Relaxed structures: Fm-3m Al(100) on Pnnm PtO2(110)

5 cells of Al(100) on 2 of PtO2(110), with [031] along [001]; the film is strained by +1.5% and +0.3% in the plane and −0.8% along its normal. The learned potential PET-MAD placed the film on the substrate, for up to three pairs of terminations. DFT then relaxed up to 6 Å on each side of the interface, with the rest of the substrate held and the rest of the film rigid, and the same atoms of each slab alone.

The interface (Al30O56Pt28), relaxed in r2SCAN+rVV10:
114
Lattice="6.3087 0 0 0 6.3826 0 0 0 46.08" pbc="T T F"
O 3.151 3.169 6.628
O 6.306 3.169 6.628
O 1.576 5.237 7.549
O 4.73 5.237 7.549
Pt 3.151 0.066 7.825
Pt 6.306 0.066 7.825
O 1.574 1.287 7.834
O 4.728 1.287 7.834
Pt 1.574 3.268 7.826
Pt 4.728 3.268 7.826
O 3.152 3.429 9.082
O 6.306 3.429 9.082
O 0 6.037 9.82
O 3.154 6.037 9.82
O 1.577 1.908 10.715
O 4.731 1.908 10.715
Pt 3.154 3.126 11.036
Pt 6.308 3.126 11.036
Pt 1.577 6.321 11.037
Pt 4.731 6.321 11.037
O 1.576 4.341 11.344
O 4.73 4.341 11.344
O 0 0.242 12.249
O 3.154 0.242 12.249
O 0 2.8 13.018
O 3.154 2.8 13.018
O 1.577 5.104 13.91
O 4.731 5.104 13.91
Pt 1.577 3.125 14.229
Pt 4.731 3.125 14.229
Pt 0 6.316 14.229
Pt 3.154 6.316 14.229
O 1.577 1.146 14.548
O 4.731 1.146 14.548
O 0 3.45 15.44
O 3.154 3.45 15.44
O 0 6.008 16.209
O 3.154 6.008 16.209
O 1.577 1.929 17.102
O 4.731 1.929 17.102
Pt 0 3.142 17.42
Pt 3.154 3.142 17.42
Pt 1.577 6.333 17.42
Pt 4.731 6.333 17.42
O 1.577 4.354 17.739
O 4.731 4.354 17.739
O 0 0.276 18.631
O 3.154 0.276 18.631
O 0 2.833 19.401
O 3.154 2.833 19.401
O 1.577 5.137 20.293
O 4.731 5.137 20.293
Pt 1.577 3.158 20.612
Pt 4.731 3.158 20.612
Pt 0 6.349 20.612
Pt 3.154 6.349 20.612
O 1.577 1.179 20.931
O 4.731 1.179 20.931
O 0 3.483 21.823
O 3.154 3.483 21.823
O 0 6.041 22.592
O 3.154 6.041 22.592
O 1.6 1.926 23.473
O 4.746 1.924 23.491
Pt 0.033 3.13 23.776
Pt 3.174 3.142 23.815
Pt 1.579 6.339 23.803
Pt 4.731 6.331 23.804
O 4.755 4.347 24.138
O 1.593 4.354 24.105
O 3.148 0.199 25.024
O 6.292 0.165 25.018
O 0.062 2.73 25.658
O 3.108 2.81 25.87
O 1.465 5.081 26.672
O 4.579 5.04 26.76
Pt 1.48 3.13 26.939
Pt 4.603 3.106 27.15
Pt 3.008 6.209 27.242
Pt 6.17 6.178 27.203
O 1.4 1.127 27.608
O 4.605 1.091 27.678
O 6.259 3.259 28.322
O 2.221 3.161 28.982
Al 1.012 1.895 29.311
Al 6.259 4.797 29.389
Al 4.848 0.714 29.48
Al 3.85 3.345 29.542
Al 2.49 5.852 29.666
Al 0.534 0.193 31.436
Al 4.39 5.222 31.442
Al 3.087 1.416 31.51
Al 5.641 2.696 31.473
Al 1.777 3.972 31.529
Al 4.965 0.791 33.415
Al 3.722 3.346 33.439
Al 2.45 5.888 33.424
Al 1.181 2.041 33.474
Al 6.233 4.63 33.45
Al 0.552 0.148 35.414
Al 3.076 1.424 35.414
Al 5.599 2.701 35.414
Al 1.814 3.977 35.414
Al 4.337 5.254 35.414
Al 4.966 0.784 37.413
Al 1.181 2.061 37.413
Al 3.704 3.338 37.413
Al 6.228 4.614 37.413
Al 2.442 5.891 37.413
Al 0.55 0.145 39.429
Al 3.074 1.422 39.429
Al 5.597 2.698 39.429
Al 1.812 3.975 39.429
Al 4.335 5.252 39.429

The strained slab of Fm-3m Al(100) alone (Al30), relaxed in r2SCAN+rVV10:
30
Lattice="6.3087 0 0 0 6.3826 0 0 0 23.04" pbc="T T F"
Al 4.984 0.763 6.595
Al 1.199 2.039 6.595
Al 3.722 3.316 6.595
Al 6.246 4.592 6.595
Al 2.461 5.869 6.595
Al 0.568 0.125 8.592
Al 3.092 1.401 8.592
Al 5.615 2.678 8.592
Al 1.83 3.954 8.592
Al 4.353 5.231 8.592
Al 4.984 0.763 10.561
Al 1.199 2.04 10.561
Al 3.723 3.316 10.561
Al 6.246 4.593 10.561
Al 2.461 5.869 10.561
Al 0.568 0.125 12.523
Al 3.092 1.402 12.523
Al 5.615 2.678 12.523
Al 1.83 3.955 12.523
Al 4.354 5.231 12.523
Al 4.982 0.762 14.522
Al 1.197 2.038 14.522
Al 3.72 3.315 14.522
Al 6.244 4.591 14.522
Al 2.458 5.868 14.522
Al 0.566 0.123 16.538
Al 3.09 1.399 16.538
Al 5.613 2.676 16.538
Al 1.828 3.952 16.538
Al 4.351 5.229 16.538
